Relaxed structures: P6/mmm TaB2(10-11) on Pnma YF3(010)

4 cells of TaB2(10-11) on 2 of YF3(010), with [1-210] along [100]; the film is strained by +3.3% and +2.1% in the plane and −0.8% along its normal. The learned potential PET-MAD placed the film on the substrate, for up to three pairs of terminations. DFT then relaxed up to 6 Å on each side of the interface, with the rest of the substrate held and the rest of the film rigid, and the same atoms of each slab alone.

The interface (48 B, 72 F, 24 Ta and 24 Y atoms), relaxed in r2SCAN+rVV10:
168
Lattice="0 6.3697 0 -8.6792 0 0 0 0 46.08" pbc="T T F"
F -4.939 1.006 6.823
F -0.599 1.006 6.823
F -5.91 4.191 6.823
F -1.571 4.191 6.823
F -6.954 0.131 8.047
F -2.614 0.131 8.047
F -8.231 3.318 8.047
F -3.891 3.318 8.047
Y -6.168 2.375 8.091
Y -1.828 2.375 8.091
Y -4.68 5.559 8.09
Y -0.341 5.559 8.09
F -4.889 1.052 9.407
F -0.55 1.052 9.407
F -5.959 4.237 9.409
F -1.619 4.237 9.409
F -7.028 2.14 10.242
F -2.689 2.14 10.242
F -8.159 5.327 10.242
F -3.819 5.327 10.242
Y -8.407 0.836 11.534
Y -4.067 0.836 11.534
F -4.709 3.051 11.543
F -0.369 3.051 11.543
Y -6.786 4.021 11.534
Y -2.446 4.021 11.534
F -6.138 6.234 11.543
F -1.799 6.234 11.543
F -7.02 2.127 12.822
F -2.68 2.127 12.822
F -8.169 5.311 12.822
F -3.829 5.311 12.822
F -4.85 1.058 13.685
F -0.511 1.058 13.685
F -5.999 4.243 13.685
F -1.659 4.243 13.685
F -6.879 0.134 14.962
F -2.539 0.134 14.962
Y -6.238 2.351 14.962
Y -1.898 2.351 14.962
F -8.31 3.319 14.962
F -3.97 3.319 14.962
Y -4.611 5.535 14.962
Y -0.272 5.535 14.962
F -4.85 1.058 16.24
F -0.511 1.058 16.24
F -5.999 4.243 16.24
F -1.659 4.243 16.24
F -7.02 2.127 17.102
F -2.68 2.127 17.102
F -8.169 5.311 17.102
F -3.829 5.311 17.102
Y -8.408 0.834 18.38
Y -4.068 0.834 18.38
F -4.709 3.051 18.38
F -0.369 3.051 18.38
Y -6.781 4.019 18.38
Y -2.441 4.019 18.38
F -6.14 6.236 18.38
F -1.801 6.236 18.38
F -7.02 2.127 19.657
F -2.68 2.127 19.657
F -8.169 5.311 19.657
F -3.829 5.311 19.657
F -4.85 1.058 20.52
F -0.511 1.058 20.52
F -5.999 4.243 20.52
F -1.659 4.243 20.52
F -6.871 0.133 21.807
F -2.545 0.149 21.795
Y -6.233 2.355 21.78
Y -1.899 2.357 21.82
F -8.315 3.315 21.797
F -3.958 3.336 21.797
Y -4.606 5.539 21.819
Y -0.273 5.535 21.782
F -0.512 1.038 23.069
F -4.825 1.093 23.063
F -5.998 4.228 23.066
F -1.657 4.265 23.079
F -7.033 2.082 23.908
F -8.173 5.25 23.926
F -2.682 2.196 23.999
F -3.779 5.383 23.978
Y -8.362 0.745 25.19
Y -4.122 0.95 25.221
F -0.386 3.005 25.245
F -4.814 3.113 25.155
Y -6.814 3.925 25.207
F -6.072 6.165 25.154
F -1.703 6.333 25.207
Y -2.35 4.155 25.269
F -7.093 1.906 26.459
F -2.975 2.503 26.538
F -8.002 5.197 26.481
F -3.586 5.652 26.524
B -1.245 1.401 28.411
B -5.62 3.038 28.429
B -1.328 4.59 28.411
B -5.663 6.204 28.454
B -5.016 1.42 28.72
Ta -7.487 1.456 28.787
Ta -3.159 2.97 28.777
B -0.671 3.011 28.752
Ta -7.524 4.648 28.785
B -5.027 4.609 28.826
Ta -3.187 6.152 28.779
B -0.688 6.189 28.823
B -3.866 1.406 30.399
B -8.211 3.027 30.4
B -3.872 4.594 30.409
B -8.214 6.208 30.409
Ta -1.393 1.408 30.76
Ta -5.736 3.034 30.771
Ta -1.413 4.597 30.767
Ta -5.744 6.198 30.787
B -7.605 1.43 31.095
B -3.266 3.001 31.098
B -7.614 4.612 31.1
B -3.272 6.193 31.1
B -6.442 1.425 32.469
B -2.103 3.01 32.468
B -6.443 4.606 32.472
B -2.101 6.195 32.468
Ta -3.981 1.422 32.821
Ta -8.323 3.012 32.819
Ta -3.977 4.607 32.822
Ta -8.318 6.196 32.821
B -1.512 1.42 33.157
B -5.851 3.013 33.157
B -1.512 4.605 33.157
B -5.851 6.198 33.157
B -0.371 1.421 34.528
B -4.711 3.013 34.528
B -0.371 4.605 34.528
B -4.711 6.198 34.528
Ta -6.598 1.42 34.873
Ta -2.258 3.012 34.873
Ta -6.598 4.604 34.873
Ta -2.258 6.197 34.873
B -4.141 1.421 35.214
B -8.481 3.013 35.214
B -4.141 4.606 35.214
B -8.481 6.198 35.214
B -2.975 1.421 36.593
B -7.315 3.014 36.593
B -2.975 4.606 36.593
B -7.315 6.198 36.593
Ta -0.515 1.419 36.907
Ta -4.855 3.012 36.907
Ta -0.515 4.604 36.907
Ta -4.855 6.197 36.907
B -6.714 1.422 37.271
B -2.374 3.014 37.271
B -6.714 4.607 37.271
B -2.374 6.199 37.271
Ta -3.102 1.421 38.887
Ta -7.442 3.013 38.887
Ta -3.102 4.606 38.887
Ta -7.442 6.198 38.887
B -5.58 1.421 38.975
B -1.24 3.013 38.975
B -5.58 4.606 38.975
B -1.24 6.198 38.975
B -0.584 1.421 39.277
B -4.923 3.013 39.277
B -0.584 4.606 39.277
B -4.923 6.198 39.277

The strained slab of P6/mmm TaB2(10-11) alone (48 B and 24 Ta atoms), relaxed in r2SCAN+rVV10:
72
Lattice="0 6.3697 0 -8.6792 0 0 0 0 24" pbc="T T F"
B -1.341 1.435 6.557
B -5.68 3.027 6.557
B -1.341 4.62 6.557
B -5.68 6.212 6.557
B -5.048 1.435 6.881
B -0.709 3.027 6.881
B -5.048 4.62 6.882
B -0.709 6.212 6.881
Ta -7.534 1.435 6.967
Ta -3.194 3.027 6.967
Ta -7.534 4.62 6.967
Ta -3.194 6.212 6.967
B -3.919 1.435 8.568
B -8.259 3.027 8.568
B -3.92 4.62 8.568
B -8.259 6.212 8.568
Ta -1.441 1.435 8.945
Ta -5.78 3.028 8.945
Ta -1.44 4.62 8.945
Ta -5.78 6.212 8.945
B -7.649 1.435 9.249
B -3.31 3.027 9.249
B -7.649 4.62 9.249
B -3.31 6.212 9.249
B -6.476 1.435 10.626
B -2.136 3.027 10.626
B -6.476 4.62 10.626
B -2.136 6.212 10.626
Ta -4.011 1.435 10.979
Ta -8.35 3.027 10.979
Ta -4.01 4.62 10.979
Ta -8.35 6.212 10.979
B -1.55 1.435 11.316
B -5.889 3.027 11.316
B -1.55 4.62 11.316
B -5.889 6.212 11.316
B -0.409 1.435 12.687
B -4.748 3.027 12.687
B -0.409 4.62 12.687
B -4.748 6.212 12.687
Ta -6.636 1.434 13.032
Ta -2.296 3.027 13.032
Ta -6.636 4.619 13.032
Ta -2.296 6.211 13.032
B -4.179 1.435 13.372
B -8.519 3.028 13.372
B -4.179 4.62 13.372
B -8.519 6.213 13.372
B -3.013 1.435 14.752
B -7.352 3.028 14.752
B -3.013 4.62 14.752
B -7.352 6.213 14.752
Ta -0.553 1.434 15.066
Ta -4.893 3.026 15.066
Ta -0.553 4.619 15.066
Ta -4.893 6.211 15.066
B -6.751 1.436 15.43
B -2.412 3.029 15.43
B -6.751 4.621 15.43
B -2.412 6.214 15.43
Ta -3.14 1.435 17.046
Ta -7.479 3.028 17.046
Ta -3.14 4.62 17.046
Ta -7.479 6.213 17.046
B -5.617 1.435 17.133
B -1.278 3.028 17.133
B -5.617 4.62 17.133
B -1.278 6.213 17.133
B -0.621 1.435 17.436
B -4.961 3.027 17.436
B -0.621 4.62 17.436
B -4.961 6.212 17.436
